Relaxed crystal structures

InTe2 (P63/mmc), relaxed in r2SCAN+rVV10:
{"group": "P6_3/mmc", "cell": {"a": 4.209, "c": 11.838}, "sites": [["In", "2b", 0, 0, 0.25], ["Te", "4f", "1/3", "2/3", 0.0991]]}

InTe2 (I4/m), relaxed in r2SCAN+rVV10:
{"group": "I4/m", "cell": {"a": 18.3, "c": 7.317}, "sites": [["In", "4e", 0, 0, 0.2337], ["In", "4d", 0, 0.5, 0.25], ["In", "16i", 0.1036, 0.198, 0.248], ["Te", "8h", 0.3965, 0.8047, 0], ["Te", "8h", 0.1418, 0.0878, 0], ["Te", "8h", 0.5392, 0.8891, 0], ["Te", "8h", 0.3094, 0.9407, 0], ["Te", "8h", 0.2579, 0.7116, 0], ["Te", "8h", 0.4908, 0.6622, 0]]}

InTe2 (C2/m), relaxed in r2SCAN+rVV10:
{"group": "C2/m", "cell": {"a": 17.214, "b": 4.33, "c": 6.077, "beta": 102.23}, "sites": [["In", "4i", 0.1598, 0, 0.4371], ["Te", "4i", 0.2983, 0, 0.2511], ["Te", "4i", 1.0008, 0, 0.2447]]}

InTe2 (P1), relaxed in r2SCAN+rVV10:
{"group": "P1", "cell": {"a": 7.507, "b": 47.744, "c": 7.524, "alpha": 89.93, "beta": 107.89, "gamma": 90.67}, "sites": [["In", "1a", 0.5, 0.002, 0.5], ["Te", "1a", 0.3795, 0.9941, 0.1132], ["Te", "1a", 0.8871, 0.9961, 0.6783], ["In", "1a", 0.5172, 0.0451, 1.0302], ["In", "1a", 0.0067, 0.044, 0.5372], ["Te", "1a", 0.9145, 0.0383, 0.1437], ["Te", "1a", 0.3988, 0.0527, 0.634], ["In", "1a", 0.0535, 0.0897, 1.0435], ["Te", "1a", 0.4335, 0.0938, 0.1805], ["Te", "1a", 0.859, 0.0926, 0.6542], ["In", "1a", 0.0508, 0.1378, 0.5446], ["Te", "1a", 0.872, 0.1355, 0.1534], ["Te", "1a", 0.4305, 0.1357, 0.6957], ["In", "1a", 0.0296, 0.1841, 1.0412], ["In", "1a", 0.5271, 0.1832, 0.5404], ["Te", "1a", 0.4242, 0.1781, 0.1472], ["Te", "1a", 0.9228, 0.1893, 0.6478], ["In", "1a", 0.5609, 0.2295, 1.0448], ["Te", "1a", 0.9408, 0.232, 0.1956], ["Te", "1a", 0.3758, 0.2317, 0.6547], ["In", "1a", 0.564, 0.2773, 0.546], ["Te", "1a", 0.3805, 0.2752, 0.1553], ["Te", "1a", 0.9432, 0.2744, 0.6966], ["In", "1a", 0.5406, 0.3236, 1.0436], ["In", "1a", 0.0405, 0.3222, 0.5439], ["Te", "1a", 0.9348, 0.3172, 0.1502], ["Te", "1a", 0.4355, 0.3287, 0.6502], ["In", "1a", 0.0719, 0.3686, 1.0478], ["Te", "1a", 0.4516, 0.3714, 0.1978], ["Te", "1a", 0.8879, 0.3707, 0.6573], ["In", "1a", 0.0758, 0.4163, 0.5489], ["Te", "1a", 0.8918, 0.4144, 0.1582], ["Te", "1a", 0.4551, 0.4135, 0.6993], ["In", "1a", 0.052, 0.4628, 1.0464], ["In", "1a", 0.5521, 0.4612, 0.5463], ["Te", "1a", 0.446, 0.4563, 0.1525], ["Te", "1a", 0.9471, 0.4678, 0.6528], ["In", "1a", 0.5828, 0.5076, 1.0499], ["Te", "1a", 0.9626, 0.5107, 0.1997], ["Te", "1a", 0.3992, 0.5096, 0.6593], ["In", "1a", 0.5876, 0.5552, 0.5511], ["Te", "1a", 0.4029, 0.5534, 0.1606], ["Te", "1a", 0.9672, 0.5529, 0.702], ["In", "1a", 0.5616, 0.6019, 1.048], ["In", "1a", 0.0638, 0.6007, 0.5491], ["Te", "1a", 0.9567, 0.5961, 0.1551], ["Te", "1a", 0.4592, 0.6066, 0.6549], ["In", "1a", 0.0934, 0.6475, 1.0532], ["Te", "1a", 0.4735, 0.6495, 0.2055], ["Te", "1a", 0.9122, 0.6493, 0.6622], ["In", "1a", 0.1026, 0.6951, 0.5567], ["Te", "1a", 0.9116, 0.6934, 0.1646], ["Te", "1a", 0.48, 0.6892, 0.6965], ["In", "1a", 0.0722, 0.7412, 1.0483], ["In", "1a", 0.5744, 0.7384, 0.5588], ["Te", "1a", 0.4633, 0.7339, 0.1592], ["Te", "1a", 0.9704, 0.7466, 0.6544], ["In", "1a", 0.5824, 0.7836, 1.0245], ["Te", "1a", 0.966, 0.7909, 0.1815], ["Te", "1a", 0.4423, 0.7887, 0.6423], ["Te", "1a", 0.3534, 0.8325, 0.0358], ["Te", "1a", 0.8613, 0.8298, 0.5296], ["Te", "1a", 0.3836, 0.8552, 0.3926], ["Te", "1a", 0.8743, 0.855, 0.8716], ["Te", "1a", 0.5044, 0.8782, 0.8372], ["Te", "1a", 0.0161, 0.8748, 0.3582], ["Te", "1a", 0.5921, 0.9112, 0.2738], ["Te", "1a", 0.0663, 0.9054, 0.8108], ["Te", "1a", 0.6197, 0.93, 0.6452], ["Te", "1a", 0.1104, 0.9309, 0.1655], ["Te", "1a", 0.756, 0.9564, 0.1327], ["Te", "1a", 0.2769, 0.9572, 0.6013]]}

InTe2 (Cc), relaxed in r2SCAN+rVV10:
{"group": "Cc", "cell": {"a": 8.888, "b": 12.916, "c": 7.715, "beta": 110.43}, "sites": [["In", "4a", 0, 0.421, 0], ["In", "4a", 0.5919, 0.2406, 0.0387], ["Te", "4a", 0.3567, 0.1006, 0.0874], ["Te", "4a", 0.4408, 0.7297, 0.1312], ["Te", "4a", 0.5406, 0.4273, 0.1941], ["Te", "4a", 0.2629, 0.4558, -0.106]]}

InTe2 (Pmma), relaxed in r2SCAN+rVV10:
{"group": "Pmma", "cell": {"a": 32.623, "b": 4.333, "c": 6.077}, "sites": [["In", "4i", 0.1844, 0, 0.4963], ["In", "4j", 0.111, 0.5, 0.9982], ["Te", "2a", 0, 0, 0], ["Te", "2e", 0.25, 0, 0.2168], ["Te", "4i", 0.1057, 0, 0.3009], ["Te", "4j", 0.0419, 0.5, 0.7317], ["Te", "4j", 0.1889, 0.5, 0.7986]]}

InTe2 (Pmma), relaxed in r2SCAN+rVV10:
{"group": "Pmma", "cell": {"a": 34.989, "b": 4.361, "c": 5.581}, "sites": [["In", "4j", 0.104, 0.5, -0.0003], ["In", "4i", 0.1896, 0, 0.0906], ["Te", "2a", 0, 0, 0], ["Te", "4j", 0.0398, 0.5, 0.7149], ["Te", "4i", 0.1155, 0, 0.32], ["Te", "4j", 0.1778, 0.5, 0.7698], ["Te", "2e", 0.25, 0, 0.3989]]}

InTe2 (Pnma), relaxed in r2SCAN+rVV10:
{"group": "Pnma", "cell": {"a": 25.177, "b": 4.322, "c": 7.314}, "sites": [["In", "4c", 0.0619, 0.25, 0.5785], ["In", "4c", 0.3127, 0.25, 0.4951], ["Te", "4c", 0.3562, 0.25, 0.9047], ["Te", "4c", 0.1164, 0.25, 0.9328], ["Te", "4c", 0.2659, 0.25, 0.1161], ["Te", "4c", 0.9994, 0.25, 0.2507]]}

InTe2 (Cmce), relaxed in r2SCAN+rVV10:
{"group": "Cmce", "cell": {"a": 8.658, "b": 12.327, "c": 32.458}, "sites": [["In", "16g", 0.2352, 0.5092, 0.1083], ["In", "8f", 0, 0.2532, 0.1791], ["In", "8e", 0.25, 0.5061, 0.25], ["Te", "4a", 0, 0, 0], ["Te", "4b", 0.5, 0, 0], ["Te", "16g", 0.2499, 0.3673, 0.0423], ["Te", "8f", 0, 0.1482, 0.103], ["Te", "8f", 0, 0.6548, 0.1194], ["Te", "16g", 0.2787, 0.3734, 0.1806], ["Te", "8f", 0, 0.1515, 0.2576]]}

InTe2 (P21/c), relaxed in r2SCAN+rVV10:
{"group": "P2_1/c", "cell": {"a": 6.872, "b": 16.701, "c": 8.764, "beta": 123.5}, "sites": [["In", "4e", 0.1533, 0.1142, 0.1624], ["In", "4e", 0.3463, 0.7501, 0.8347], ["Te", "4e", 0.1057, 0.6087, 0.1784], ["Te", "4e", 0.1073, 0.603, 0.7293], ["Te", "4e", 0.345, 0.2295, 0.7808], ["Te", "4e", 0.4723, 0.5089, 0.7447]]}
